Relaxed crystal structures

LiGaRh4O8 (F-43m), relaxed in r2SCAN:
{"group": "F-43m", "cell": {"a": 8.472}, "sites": [["Li", "4a", 0, 0, 0], ["Ga", "4c", 0.25, 0.25, 0.25], ["Rh", "16e", 0.6269, 0.6269, 0.6269], ["O", "16e", 0.3792, 0.3792, 0.3792], ["O", "16e", 0.8637, 0.8637, 0.8637]]}

LiRhCl4 (P2/c), relaxed in r2SCAN:
{"group": "P2/c", "cell": {"a": 5.752, "b": 7.012, "c": 6.13, "beta": 96.54}, "sites": [["Rh", "2e", 0, 0.1251, 0.25], ["Li", "2f", 0.5, 0.5912, 0.25], ["Cl", "4g", 0.2236, 0.1107, 0.951], ["Cl", "4g", 0.2432, 0.365, 0.4211]]}

LiCaRhCl6 (P-31c), relaxed in r2SCAN:
{"group": "P-31c", "cell": {"a": 6.291, "c": 11.794}, "sites": [["Ca", "2b", 0, 0, 0], ["Li", "2c", "1/3", "2/3", 0.25], ["Rh", "2d", "2/3", "1/3", 0.25], ["Cl", "12i", 0.3685, 0.0199, 0.135]]}

LiMgRhCl6 (R3), relaxed in r2SCAN:
{"group": "R3", "cell": {"a": 6.186, "c": 18.068}, "sites": [["Rh", "3a", 0, 0, 0], ["Mg", "3a", 0, 0, 0.3329], ["Li", "3a", 0, 0, 0.6672], ["Cl", "9b", 0.3102, 0.994, 0.0744], ["Cl", "9b", 0.6851, 0.9964, 0.9256]]}

LiCaRhCl6 (R3), relaxed in r2SCAN:
{"group": "R3", "cell": {"a": 6.461, "c": 17.971}, "sites": [["Rh", "3a", 0, 0, 0], ["Ca", "3a", 0, 0, 0.3296], ["Li", "3a", 0, 0, 0.6695], ["Cl", "9b", 0.3023, 0.0075, 0.0762], ["Cl", "9b", 0.7131, 0.0223, 0.9238]]}

LiNiRhCl6 (R3), relaxed in r2SCAN:
{"group": "R3", "cell": {"a": 6.078, "c": 17.983}, "sites": [["Rh", "3a", 0, 0, 0], ["Ni", "3a", 0, 0, 0.3331], ["Li", "3a", 0, 0, 0.6669], ["Cl", "9b", 0.3128, 0.9859, 0.0736], ["Cl", "9b", 0.6739, 0.9871, 0.9263]]}

LiMgRhCl6 (P2/m), relaxed in r2SCAN:
{"group": "P2/m", "cell": {"a": 6.187, "b": 10.759, "c": 6.325, "beta": 107.8}, "sites": [["Li", "1a", 0, 0, 0], ["Li", "1e", 0.5, 0.5, 0], ["Rh", "2i", 0, 0.337, 0], ["Mg", "2j", 0.5, 0.164, 0], ["Cl", "2n", 0.2156, 0.5, 0.2192], ["Cl", "2m", 0.7285, 0, 0.231], ["Cl", "4o", 0.2283, 0.184, 0.2238], ["Cl", "4o", 0.7537, 0.3339, 0.22]]}

LiMgRhCl6 (P2/c), relaxed in r2SCAN:
{"group": "P2/c", "cell": {"a": 6.298, "b": 10.785, "c": 6.16, "beta": 107.14}, "sites": [["Rh", "2e", 0, 0.0798, 0.75], ["Mg", "2e", 0, 0.421, 0.75], ["Li", "2e", 0, 0.7324, 0.75], ["Cl", "4g", 0.2155, 0.9256, -0.0054], ["Cl", "4g", 0.2319, 0.5816, 0.9923], ["Cl", "4g", 0.2212, 0.2342, 0.9712]]}
